Relaxed structures: Ir3Sn on amorphous HfO2

The learned potential PET-MAD made the oxide and the electrode by melting and quenching. DFT then relaxed the atoms toward forces of 0.1 eV/Å.

A periodic stack of oxide and electrode (Hf42Ir53O84Sn17), relaxed in r2SCAN:
196
Lattice="10.5 0 0 0 10.5 0 0 0 27.0766" pbc="T T T"
O 8.893 3.457 0.118
Hf 3.904 6.077 0.094
Hf 5.42 0.505 0.319
O 1.272 2.537 0.82
O 6.975 9.553 0.825
Hf 6.9 7.412 0.976
O 0.142 8.103 1.099
O 9.02 1.128 1.55
O 0.643 5.034 1.526
O 5.533 6.044 1.503
O 3.391 4.628 1.595
O 3.146 7.207 1.632
O 4.583 9.842 1.75
O 1.836 10.177 1.755
Hf 10.34 10 1.901
O 6.016 1.479 2.093
O 8.496 6.787 2.2
Hf 1.936 3.57 2.473
Hf 10.464 6.61 2.491
Hf 3.1 8.983 2.739
O 6.487 8.04 2.918
Hf 6.801 10.016 2.908
Hf 4.279 5.769 3.083
O 8.831 9.224 3.095
Hf 9.067 2.219 3.329
O 2.933 2.033 3.41
O 1.193 7.9 3.54
O 0.011 0.618 3.631
O 0.27 3.389 3.611
Hf 4.932 2.058 3.675
O 5.284 4.105 3.729
O 7.981 3.701 4.142
O 2.589 4.915 4.099
O 4.103 7.526 4.126
O 5.233 0.119 4.236
O 7.814 0.931 4.16
Hf 8.06 7.476 4.235
O 9.635 6.004 4.293
O 2.464 9.909 4.571
Hf 1.454 1.234 4.969
O 6.514 6.397 5.122
O 7.274 9.227 5.136
Hf 9.719 4.255 5.416
O 9.88 2.098 5.479
Hf 6.423 4.262 5.506
O 9.699 8.37 5.478
Hf 1.265 8.472 5.464
Hf 9.127 10.385 5.46
O 5.729 2.279 5.6
O 2.387 2.656 6.007
Hf 6.113 0.14 6.096
Hf 2.531 4.593 6.111
Hf 4.675 7.329 6.053
O 4.533 5.131 6.191
O 0.63 10.343 6.226
O 2.625 7.228 6.344
O 0.674 4.979 6.491
O 8.14 4.537 6.594
O 5.055 9.107 6.76
O 7.927 0.473 6.963
Ir 5.082 5.175 8.277
Sn 7.657 5.825 8.353
Sn 1.372 1.896 8.949
Sn 8.635 1.91 8.896
Sn 8.922 8.695 9.164
Sn 4.891 0.639 9.326
Ir 3.793 3.203 9.411
Sn 2.294 6.846 9.588
Ir 6.506 3.461 9.725
Ir 1.235 4.391 9.914
Ir 9.029 4.469 10.139
Ir 5.471 6.418 10.35
Ir 10.244 0.196 10.507
Ir 10.17 6.654 10.604
Ir 2.564 0.279 10.729
Ir 6.647 8.799 10.796
Ir 7.157 0.889 10.851
Ir 3.876 8.452 10.95
Ir 3.49 5.018 11.255
Ir 10.382 2.673 11.407
Ir 1.224 8.662 11.358
Ir 7.727 6.495 11.467
Ir 2.529 2.698 11.732
Ir 5.133 2.726 11.774
Ir 9.135 8.768 11.912
Ir 7.792 3.206 12.015
Ir 4.933 0.069 12.063
Ir 1.029 4.746 12.517
Ir 5.821 5.013 12.697
Ir 9.005 0.878 12.807
Ir 5.482 7.585 12.834
Ir 2.871 6.961 13.005
Ir 1.131 1.134 13.204
Ir 0.046 7.049 13.23
Ir 2.812 9.651 13.203
Ir 7.114 9.542 13.308
Ir 6.466 1.533 13.647
Sn 8.594 5.334 13.67
Ir 3.408 4.335 13.763
Ir 3.76 1.63 13.89
Ir 9.877 3.053 13.916
Sn 10.125 9.569 14.457
Ir 1.471 5.553 14.922
Ir 5.097 6.217 15.006
Ir 5.589 3.641 15.088
Ir 1.692 8.101 15.076
Sn 4.45 8.976 15.144
Ir 1.734 2.86 15.255
Ir 8.041 0.276 15.533
Sn 7.276 7.884 15.455
Ir 1.83 0.222 15.622
Ir 7.908 2.788 15.657
Ir 5.492 1.009 15.935
Ir 9.822 6.99 15.853
Ir 7.519 5.292 16.039
Ir 9.983 4.351 16.195
Ir 10.184 1.668 16.412
Ir 3.441 4.571 16.399
Ir 3.5 7.203 17.046
Ir 6.502 9.594 17.305
Sn 3.717 2.198 17.474
Ir 1.25 8.702 17.499
Ir 3.716 9.989 17.462
Sn 9.138 9.291 17.6
Sn 5.544 5.434 17.811
Sn 1.238 5.998 17.822
Ir 1.289 3.32 17.958
Sn 8.911 3.114 18.353
Sn 1.261 0.643 18.48
Sn 5.016 8.281 19.042
O 5.767 2.057 19.78
O 8.513 0.331 20.274
Hf 1.23 3.891 20.723
O 0.234 5.629 20.678
Hf 4.388 2.986 20.821
O 3.156 4.702 20.824
O 5.799 9.495 20.768
Hf 6.703 0.745 20.933
O 4.918 7.17 20.875
O 7.688 7.029 20.983
Hf 10.215 0.454 21.226
O 2.609 2.241 21.343
O 10.368 2.464 21.409
O 1.646 10.253 21.651
O 5.524 4.363 21.844
Hf 9.365 6.464 21.802
O 10.002 8.779 21.936
Hf 6.451 8.098 22.103
O 4.871 1.349 22.208
Hf 4.103 5.923 22.189
O 7.379 1.982 22.449
O 8.833 4.565 22.49
Hf 3.042 0.811 22.741
O 2.374 6.756 22.699
Hf 1.429 8.525 22.724
Hf 7.035 3.864 23.016
O 1.154 4 22.987
O 7.169 9.93 22.959
O 9.838 0.741 23.184
O 3.251 9.383 23.388
Hf 10.025 2.873 23.496
O 0.052 6.746 23.527
O 5.118 7.395 23.511
O 8.097 7.499 23.503
O 3.596 4.744 23.876
Hf 9.097 9.315 23.931
Hf 6.746 1.028 24.315
Hf 1.593 5.509 24.288
O 5.691 2.868 24.422
O 0.684 9.217 24.385
O 2.688 1.673 24.526
O 7.225 5.123 24.56
O 8.211 2.7 24.676
O 10.09 4.531 24.871
Hf 8.937 6.339 25.066
Hf 4.205 8.567 25.057
O 8.268 0.104 25.253
Hf 3.896 3.29 25.277
O 5.351 10.303 25.333
O 0.237 2.169 25.57
O 2.744 7.103 25.58
O 9.313 8.227 25.682
O 2.273 4.385 26.018
Hf 7.086 3.998 26.205
O 0.399 6.277 26.154
O 2.62 9.611 26.18
Hf 0.857 8.307 26.289
Hf 1.895 1.004 26.494
O 5.09 4.445 26.479
O 5.224 7.563 26.541
Hf 9.017 1.436 26.591
O 6.848 1.81 26.564
Hf 0.321 4.12 26.79
O 7.819 5.96 26.779
O 3.814 1.733 26.864
O 0.074 10.434 26.897

A periodic stack of oxide and electrode (Hf42Ir53O84Sn17), relaxed in r2SCAN:
196
Lattice="10.5 0 0 0 10.5 0 0 0 27.0129" pbc="T T T"
O 0.275 0.693 0.105
Hf 7.007 5.871 0.077
O 5.957 8.937 0.134
O 4.189 0.701 0.177
O 0.579 5.487 0.349
O 6.674 1.865 0.437
Hf 7.272 10.454 0.399
O 8.966 8.758 0.722
Hf 2.205 6.997 0.834
O 3.222 8.752 1.139
O 4.311 3.041 1.403
O 2.178 0.898 1.674
O 9.222 3.197 1.693
O 3.949 6.294 1.685
O 6.595 7.013 1.677
Hf 5.07 8.288 1.907
Hf 0.05 1.259 1.997
O 6.506 4.57 2.018
O 8.369 0.675 2.064
Hf 4.143 1.128 2.232
Hf 10.472 4.758 2.175
O 5.885 10.163 2.243
O 8.927 6.165 2.337
O 0.964 6.953 2.462
Hf 9.694 8.169 2.498
O 0.885 2.938 2.716
Hf 7.522 2.895 2.712
Hf 4.204 4.547 2.718
O 0.315 9.938 2.856
O 2.244 4.916 3.123
O 8.003 8.568 3.387
Hf 7.098 6.222 3.528
O 5.921 1.75 3.615
O 3.581 10.34 3.688
O 3.46 2.582 3.926
O 5.464 7.827 3.888
Hf 7.38 10.464 3.879
O 7.97 4.32 4.106
O 0.042 4.881 4.242
O 8.539 1.66 4.346
O 5.287 5.149 4.313
O 0.155 8.099 4.513
Hf 1.651 9.809 4.536
Hf 1.56 3.301 4.579
Hf 1.5 6.375 4.591
O 1.01 1.289 4.75
O 2.726 7.987 4.77
Hf 4.451 1.269 5.28
O 8.226 6.702 5.297
O 5.861 10.217 5.366
Hf 4.518 8.59 5.514
O 8.539 9.905 5.539
O 2.67 4.918 5.597
Hf 8.935 4.799 5.842
Hf 9.722 1.11 5.953
O 3.187 10.323 6.021
O 10.338 3.18 6.062
Hf 9.418 8.186 6.134
O 0.111 6.269 6.213
Hf 4.768 4.874 6.327
O 0.436 9.849 6.274
O 4.441 2.851 6.472
O 6.907 4.615 6.513
O 4.844 6.942 6.568
Ir 5.986 10.371 7.521
Ir 0.977 6.538 7.996
Ir 1.328 10.245 8.079
Ir 0.067 2.565 8.177
Ir 8.006 1.585 8.404
Ir 5.023 2.212 8.443
Sn 7.12 4.167 8.564
Sn 5.19 7.347 8.728
Ir 7.901 9.438 8.796
Ir 3.837 10.24 8.885
Ir 10.068 8.344 8.976
Ir 9.68 4.841 9.079
Ir 2.428 1.922 9.241
Ir 1.849 4.483 9.173
Ir 2.579 7.999 9.208
Ir 4.653 4.758 9.341
Ir 7.825 6.859 9.298
Ir 9.918 0.464 9.749
Ir 6.168 0.446 9.988
Ir 0.71 6.576 10.588
Ir 1.814 10.161 10.615
Ir 0.387 2.983 10.714
Ir 5.596 2.809 10.95
Ir 3.21 6.13 11.037
Ir 8.28 2.135 11.065
Ir 4.363 8.79 11.117
Sn 7.01 8.543 11.209
Ir 3.918 0.884 11.305
Ir 2.964 3.439 11.302
Sn 8.628 5.372 11.463
Ir 10.152 9.052 11.528
Ir 0.193 0.955 12.266
Ir 1.974 8.173 12.338
Ir 4.766 4.759 12.618
Ir 1.107 4.916 12.627
Ir 7.069 3.7 12.903
Ir 9.723 3.257 13.073
Ir 10.054 7.037 13.059
Sn 7.276 0.941 13.186
Ir 4.313 7.179 13.206
Ir 4.636 2.218 13.325
Ir 8.272 9.048 13.409
Ir 2.616 0.001 13.548
Ir 1.94 2.587 13.612
Ir 5.141 9.82 13.608
Ir 0.296 9.326 14.162
Sn 6.732 7.102 14.256
Ir 8.631 5.262 14.385
Ir 2.996 5.063 14.462
Ir 2.477 7.875 14.845
Sn 10.297 1.383 15.006
Ir 0.641 5.891 15.113
Ir 8.021 2.751 15.22
Sn 5.679 4.134 15.348
Ir 5.756 1.228 15.538
Ir 9.13 7.624 15.578
Ir 7.224 9.599 15.778
Sn 3.29 1.837 15.865
Ir 4.712 6.57 15.939
Ir 1.336 3.529 16.124
Sn 4.45 9.275 16.189
Ir 1.868 10.131 16.185
Sn 9.344 4.572 16.866
Ir 9.579 10.029 17.022
Sn 2.676 5.514 17.242
Sn 0.835 7.886 17.191
Sn 6.855 7.387 17.337
Sn 7.541 1.252 17.54
Sn 0.82 1.525 17.855
Sn 8.711 8.701 19.138
O 1.452 1.925 19.976
O 6.894 9.75 20.174
O 8.627 2.483 20.435
O 5.011 1.675 20.717
Hf 7.069 1.164 20.761
O 5.003 7.261 20.807
Hf 2.931 0.869 21.024
O 5.098 4.37 21.187
O 2.291 5.728 21.167
O 3.772 9.667 21.286
Hf 10.413 1.854 21.387
O 10.272 4.206 21.408
Hf 8.277 4.322 21.547
O 7.468 6.075 21.548
Hf 5.554 8.962 21.498
O 1.053 0.031 21.567
Hf 4.098 5.906 21.861
O 8.965 0.41 22.044
Hf 0.691 5.855 22.24
O 9.641 7.224 22.176
Hf 5.01 2.884 22.439
O 7.095 2.946 22.425
O 6.263 0.331 22.484
Hf 10.391 9.14 22.547
O 3.15 1.903 22.671
O 1.494 7.867 22.744
O 0.484 2.117 23.261
O 3.74 4.282 23.376
Hf 7.817 6.861 23.355
O 6.17 8.211 23.353
O 8.787 4.89 23.569
O 3.829 6.925 23.78
O 8.623 8.879 23.779
Hf 7.668 0.247 23.905
O 1.203 4.863 23.887
O 6.253 5.366 23.934
Hf 2.176 3.002 24.231
O 0.411 9.738 24.442
O 8.52 2.019 24.506
O 5.628 2.518 24.501
Hf 7.319 3.726 24.646
Hf 2.088 7.802 24.658
O 0.127 6.973 24.886
Hf 4.365 5.333 25.104
Hf 10.399 1.278 25.197
Hf 5.292 8.616 25.245
O 2.072 1.208 25.313
O 3.401 9.212 25.327
O 6.251 10.397 25.251
Hf 10.308 5.039 25.54
O 0.462 3.174 25.634
O 8.067 7.105 25.657
O 3.39 3.619 25.794
Hf 9.585 8.537 25.826
O 8.727 10.453 25.829
O 2.743 6.351 25.988
O 5.438 6.77 26.125
O 8.443 4.562 26.199
O 5.912 4.319 26.284
Hf 4.946 2.429 26.484
O 1.151 8.496 26.67
Hf 2.295 10.393 26.892

A periodic stack of oxide and electrode (Hf42Ir53O84Sn17), relaxed in r2SCAN:
196
Lattice="10.5 0 0 0 10.5 0 0 0 26.9276" pbc="T T T"
O 6.604 1.02 0.069
Hf 3.018 10.167 0.138
O 1.336 0.774 0.231
Hf 1.405 4.341 0.365
O 8.056 3.127 0.666
Hf 6.236 9.683 0.927
O 9.844 6.301 1.137
O 7.316 5.609 1.212
O 0.014 3.261 1.294
O 2.063 6.19 1.275
O 5.045 2.972 1.401
Hf 10.402 1.005 1.594
O 4.644 6.304 1.564
O 7.63 8.156 1.605
O 4.241 0.329 1.704
O 10.108 9.421 1.693
Hf 6.823 2.024 1.81
O 2.331 9.149 1.833
O 2.725 3.844 1.929
Hf 8.918 4.514 2.023
Hf 0.754 7.754 1.986
O 7.608 0.156 2.178
O 5.345 8.674 2.521
Hf 6.381 6.809 2.633
O 1.627 1.285 2.677
Hf 3.686 2.251 2.929
Hf 3.385 5.515 3.05
O 8.363 2.692 3.126
Hf 3.645 9.324 3.376
Hf 8.604 9.347 3.357
O 5.677 1.649 3.535
O 2.503 7.41 3.481
O 10.129 5.003 3.606
O 7.449 5.207 3.618
O 9.932 0.499 3.713
O 10.206 7.779 3.781
O 4.447 3.904 4.082
O 7.598 7.791 4.142
O 5.016 6.43 4.158
O 3.541 0.65 4.298
Hf 1.322 0.868 4.617
O 2.147 2.793 4.662
O 2.222 5.322 4.798
O 7.614 0.084 4.889
Hf 8.602 1.869 4.931
Hf 8.884 6.316 4.878
O 1.793 9.411 4.899
O 5.039 9.201 5.203
Hf 5.529 0.773 5.311
Hf 1.627 7.381 5.333
Hf 0.456 4.126 5.352
Hf 6.611 4.403 5.351
O 8.778 4.117 5.586
O 10.459 2.062 5.669
O 6.846 2.419 5.812
Hf 3.436 3.761 6.049
O 0.079 6.167 5.993
Hf 5.239 7.312 5.98
O 7.19 6.198 6.083
O 4.329 2.039 6.398
O 3.291 7.323 6.367
O 4.991 5.049 6.471
O 1.647 3.958 7.014
Sn 9.446 8.755 7.973
Ir 0.897 4.754 8.699
Ir 4.968 5.022 8.69
Sn 5.926 8.195 8.783
Sn 2.832 6.584 8.932
Sn 4.498 2.543 9.054
Sn 8.377 2.284 9.221
Ir 0.08 0.337 9.327
Ir 2.137 9.276 9.259
Ir 7.547 10.229 9.629
Ir 4.67 10.474 9.707
Ir 0.309 7.156 9.841
Ir 2.407 1.224 10.089
Ir 9.285 4.954 10.136
Ir 8.107 7.325 10.124
Ir 0.279 2.802 10.249
Ir 6.548 4.398 10.698
Ir 4.002 8.155 10.852
Ir 9.562 9.193 10.906
Ir 6.308 1.72 11.04
Ir 1.369 5.093 11.159
Ir 4.041 5.268 11.189
Ir 6.065 6.872 11.621
Ir 1.481 8.732 11.617
Ir 6.058 9.568 11.689
Ir 0.521 0.726 11.867
Ir 8.481 3.034 11.967
Sn 3.724 2.671 12.095
Ir 3.505 10.378 12.207
Ir 8.25 0.42 12.341
Ir 8.28 5.701 12.325
Ir 2.671 6.763 12.797
Sn 0.459 3.299 12.988
Sn 0.059 6.675 13.143
Ir 6.173 3.362 13.228
Sn 7.692 8.226 13.439
Ir 10.073 9.377 13.526
Ir 5.85 0.705 13.623
Ir 4.621 8.38 13.608
Ir 3.987 4.898 13.853
Ir 2.166 1.224 14.019
Ir 6.35 5.843 14.117
Ir 2.184 9.061 14.297
Sn 8.462 1.631 14.637
Ir 8.592 4.343 14.557
Ir 4.363 2.407 15.036
Ir 1.986 3.692 15.082
Ir 2.239 6.26 15.237
Ir 4.112 10.369 15.418
Ir 0.24 7.939 15.631
Ir 0.426 0.096 15.696
Ir 6.225 8.778 15.652
Ir 8.322 6.76 15.758
Ir 6.364 3.808 15.9
Ir 8.614 9.493 15.935
Ir 0.025 5.326 16.011
Ir 6.5 0.887 16.174
Ir 10.299 2.678 16.216
Ir 3.838 7.915 16.233
Ir 4.032 4.74 16.53
Ir 2.39 1.574 16.642
Ir 5.906 6.351 16.636
Sn 8.407 4.272 17.538
Sn 2.128 9.525 17.53
Sn 8.845 0.955 17.749
Ir 1.565 6.831 17.709
Sn 4.827 2.323 17.799
Sn 1.72 3.984 17.856
Sn 9.45 7.684 18.031
Sn 5.697 8.463 18.277
O 1.33 6.784 20.304
O 4.438 4.424 20.447
O 4.269 7.982 20.508
O 1.071 10.226 20.687
O 1.563 3.082 20.82
O 6.872 6.296 20.861
O 9.673 4.799 21.021
O 6.778 2.824 21.141
Hf 1.145 4.962 21.235
Hf 4.744 6.184 21.308
Hf 0.857 8.373 21.369
O 9.362 8.413 21.406
Hf 0.8 1.436 21.603
Hf 7.849 4.588 21.607
O 6.613 9.947 21.614
O 3.865 1.014 21.759
O 9.367 1.489 21.843
Hf 4.82 3.027 21.81
Hf 4.488 9.477 21.82
Hf 7.563 7.987 21.909
O 2.971 5.685 22.314
Hf 7.434 1.248 22.383
O 2.558 8.953 22.579
O 5.693 4.821 22.732
O 5.478 7.649 22.772
O 8.206 6.138 23.095
O 0.791 4.71 23.242
O 5.697 1.823 23.297
O 0.556 7.402 23.276
O 1.63 1.563 23.425
O 7.954 3.533 23.485
O 3.666 3.319 23.703
O 7.593 8.721 23.807
O 4.765 9.89 23.843
Hf 3.72 1.181 23.934
Hf 2.618 5.025 24.185
O 8.005 0.822 24.309
Hf 9.997 5.94 24.334
Hf 6.819 5.011 24.417
Hf 1.795 8.547 24.442
O 0.16 9.984 24.42
O 3.369 7.075 24.722
Hf 5.753 8.371 24.687
O 2.527 10.35 25.04
O 9.976 2.9 25.238
Hf 8.858 9.668 25.154
Hf 0.738 1.408 25.282
O 9.543 7.682 25.522
O 6.21 3.512 25.601
O 8.532 5.253 25.62
O 1.072 5.57 25.616
O 6.23 6.586 25.583
Hf 8.113 2.39 25.658
O 4.159 1.294 25.978
O 2.138 2.996 25.996
O 3.61 4.995 26.174
O 7.225 8.897 26.243
O 9.381 0.749 26.519
Hf 4.453 3.151 26.462
O 1.977 8.308 26.518
O 4.651 8.766 26.628
Hf 3.509 6.927 26.833
Hf 8.143 6.928 26.842

A periodic stack of oxide and electrode (Hf42Ir53O84Sn17), relaxed in r2SCAN:
196
Lattice="10.5 0 0 0 10.5 0 0 0 26.8686" pbc="T T T"
Hf 5.516 4.555 0.031
O 8.912 8.563 -0.001
O 4.672 0.56 0.132
Hf 3.167 2.143 0.377
Hf 3.405 7.237 0.399
Hf 7.285 7.313 0.478
O 1.206 1.546 0.676
O 7.116 10.443 0.927
O 9.006 3.088 1.003
O 9.162 6.35 1.085
O 5.385 7.885 1.18
O 1.6 6.584 1.299
O 4.151 5.562 1.422
O 3.11 9.014 1.442
Hf 7.161 2.001 1.504
O 5.252 2.982 1.482
O 6.778 5.457 1.483
O 0.539 9.631 1.523
Hf 9.023 9.642 1.828
Hf 5.045 9.924 1.761
O 2.717 3.464 2.101
Hf 8.801 4.755 2.21
O 3.346 0.953 2.27
O 7.674 8.205 2.423
O 8.658 0.798 2.814
Hf 2.197 5.392 2.798
Hf 1.949 10.155 2.876
O 5.856 1.109 3.019
O 7.611 3.261 3.01
O 0.15 4.361 3.006
Hf 5.581 5.873 3.133
Hf 4.175 2.642 3.333
O 3.699 6.549 3.593
O 4.699 9.422 3.706
O 7.786 5.707 3.795
O 9.754 8.964 3.797
O 0.766 1.04 3.952
O 5.405 4.157 4.155
Hf 0.575 3.041 4.435
Hf 7.825 7.811 4.4
O 1.298 6.389 4.468
O 2.169 8.957 4.508
O 2.464 3.956 4.588
O 5.91 7.269 4.63
Hf 9.225 0.394 4.755
O 3.967 1.524 4.92
O 9.199 2.409 5.032
Hf 7.314 3.515 4.973
O 7.487 9.79 4.998
Hf 5.515 0.306 5.063
Hf 4.018 8.029 5.1
Hf 0.462 8.067 5.313
O 9.16 7.136 5.718
O 6.66 1.868 5.813
O 0.244 4.291 6.018
Hf 2.087 5.274 6.197
O 10.299 9.864 6.227
O 4.673 9.484 6.347
O 7.9 4.705 6.41
O 3.744 6.437 6.358
O 0.883 6.857 6.957
Hf 9.557 5.59 7.078
Sn 2.522 1.949 7.688
Sn 6.23 2.085 8.109
Sn 4.58 5.251 8.083
Ir 4.397 0.156 8.337
Sn 7.164 8.608 8.267
Sn 0.433 10.234 8.286
Ir 7.056 4.563 8.395
Ir 2.17 4.353 8.819
Ir 0.853 6.789 9.119
Ir 8.472 6.58 9.316
Ir 2.495 8.987 9.334
Ir 0.523 2.184 9.582
Ir 10.068 4.514 9.626
Ir 8.411 2.454 9.691
Ir 6.733 0.117 9.894
Ir 4.068 2.664 9.91
Ir 3.406 6.584 9.994
Ir 5.02 8.597 9.957
Ir 6.064 6.271 10.208
Ir 9.359 0.124 10.359
Ir 6.335 3.645 10.779
Ir 4.125 0.303 10.892
Ir 0.368 8.563 10.936
Ir 1.637 0.374 10.981
Ir 8.051 8.392 11.11
Ir 1.539 5.382 11.257
Ir 9.561 6.257 11.504
Ir 2.175 2.853 11.701
Ir 4.119 4.735 11.685
Ir 8.67 3.934 11.926
Ir 7.405 1.512 12.003
Ir 2.859 8.468 11.973
Ir 6.055 9.719 12.224
Ir 10.312 1.851 12.259
Ir 4.733 2.246 12.55
Ir 6.609 5.586 12.56
Sn 8.918 10.003 13.103
Ir 0.637 7.339 13.193
Ir 1.164 9.973 13.344
Ir 0.614 4.184 13.368
Sn 4.884 7.558 13.409
Ir 3.85 10.399 13.61
Ir 2.7 5.902 13.66
Ir 7.444 7.889 13.793
Ir 9.005 5.74 13.935
Ir 1.792 1.985 14.102
Sn 8.455 2.712 14.212
Ir 4.848 4.27 14.17
Ir 6.247 0.741 14.3
Ir 2.496 8.235 14.968
Ir 10.247 0.724 15.2
Ir 4.2 1.937 15.226
Ir 6.712 5.615 15.179
Ir 2.663 4.131 15.592
Ir 0.549 5.827 15.608
Sn 0.007 8.688 15.684
Ir 4.317 6.356 15.805
Ir 7.807 10.034 15.812
Ir 0.27 3.14 15.988
Ir 6.577 2.969 16.052
Sn 2.437 0.131 16.239
Ir 8.591 7.149 16.173
Ir 8.698 4.555 16.326
Sn 6.162 8.075 16.548
Sn 5.651 0.704 17.243
Sn 8.749 1.796 17.209
Sn 2.342 6.897 17.442
Sn 4.716 4.262 17.472
Sn 2.007 2.653 17.87
Sn 9.875 6.008 18.182
O 9.053 1.447 19.22
O 0.252 9.035 19.999
Hf 10.466 0.377 20.397
O 5.641 2.152 20.602
O 7.819 3.987 20.583
Hf 7.582 2.094 20.671
O 1.593 6.009 20.865
O 3.673 8.182 20.946
O 5.625 5.828 20.982
Hf 0.044 7.318 21.084
O 6.206 9.817 21.07
O 3.158 4.155 21.159
O 8.463 7.576 21.184
Hf 3.737 6.235 21.253
O 8.768 0.191 21.392
O 3.124 0.919 21.404
Hf 7.518 5.663 21.645
O 10.359 2.592 21.706
Hf 1.125 4.19 21.816
Hf 4.35 9.8 21.791
Hf 4.264 2.642 21.917
O 9.769 5.451 22.008
O 0.654 0.281 22.301
Hf 7.47 9.005 22.299
O 7.602 1.966 22.7
O 0.76 7.891 22.773
O 6.882 7.136 23.073
Hf 9.522 1.266 23.173
O 2.438 2.929 23.233
O 3.642 6.484 23.283
O 5.164 3.656 23.427
Hf 2.191 0.922 23.46
O 4.392 1.074 23.465
O 7.644 4.661 23.456
O 5.529 9.135 23.457
O 2.958 9.494 23.453
O 1.088 4.901 23.666
O 8.578 9.969 23.854
Hf 9.54 5.061 24.112
Hf 2.143 7.769 24.124
Hf 6.798 2.918 24.308
O 9.149 2.856 24.605
Hf 5.546 7.169 24.562
O 0.452 1.103 24.713
Hf 2.883 4.468 24.804
O 9.561 6.86 24.804
Hf 4.674 10.323 25.042
O 6.519 0.896 25.052
O 3.93 8.307 25.514
O 2.715 0.578 25.552
O 2.006 6.265 25.643
O 4.37 5.758 25.664
Hf 7.876 10.096 25.732
O 1.093 8.541 25.758
O 6.513 8.616 25.761
O 4.21 3.267 25.917
O 6.753 6.057 25.864
O 1.794 3.387 26.065
O 10.169 4.78 26.095
Hf 10.313 2.772 26.36
O 6.908 3.183 26.359
Hf 0.882 10.414 26.417
Hf 0.06 6.779 26.516
O 9.42 0.605 26.67
